Relaxed structures from a DFT study of the gas-phase ligand exchange BBr3 + AlCl3 → BBr2Cl + AlBrCl2

They can include metastable forms and fragments. Learned potentials proposed many of the starting structures.

A free molecule (1 B and 3 Br atoms, singlet), relaxed in ωB97X-D3(BJ):
4
pbc="F F F"
Br -1.635 0.703 0.643
B 0 0 0
Br 0.374 -1.846 0.185
Br 1.261 1.143 -0.828

A free molecule (1 B, 2 Br and 1 Cl atoms, singlet), relaxed in ωB97X-D3(BJ):
4
pbc="F F F"
Cl -1.441 0.75 0.713
B -0.034 0.018 0.017
Br 0.269 -1.842 0.222
Br 1.206 1.074 -0.952

A free molecule (1 Al, 1 Br and 2 Cl atoms, singlet), relaxed in ωB97X-D3(BJ):
4
pbc="F F F"
Al -0.007 0.014 -0.032
Br 0.384 -0.846 1.974
Cl -1.761 -0.433 -1.031
Cl 1.383 1.266 -0.911

The products' complex (1 Al, 1 B, 3 Br and 3 Cl atoms, singlet), relaxed in ωB97X-D3(BJ):
8
pbc="F F F"
Br 1.194 -0.273 -0.738
B 0.446 -1.904 -0.002
Br 1.433 -3.48 -0.288
Br -0.262 1.583 2.195
Al -0.387 1.694 -0.042
Cl -2.167 1.104 -0.962
Cl -1.034 -1.861 0.848
Cl 0.778 3.136 -1.01

An intermediate (1 Al, 1 B, 3 Br and 3 Cl atoms, singlet), relaxed in ωB97X-D3(BJ):
8
pbc="F F F"
Br -0.164 0.548 1.606
B 0.574 -1.182 0.591
Br 2.318 -1.628 1.289
Br -0.79 -2.549 0.61
Al -0.561 1.274 -0.629
Cl 0.386 3.072 -1.041
Cl -2.52 0.923 -1.207
Cl 0.757 -0.458 -1.22

The reactants' complex (1 Al, 1 B, 3 Br and 3 Cl atoms, singlet), relaxed in ωB97X-D3(BJ):
8
pbc="F F F"
Br 1.872 1.367 1.251
B 0.478 0.216 1.719
Br 0.258 -1.444 0.71
Br -0.668 0.506 3.171
Al -0.413 -0.272 -1.523
Cl -1.546 -1.841 -2.301
Cl -1.427 1.343 -0.646
Cl 1.446 0.126 -2.381
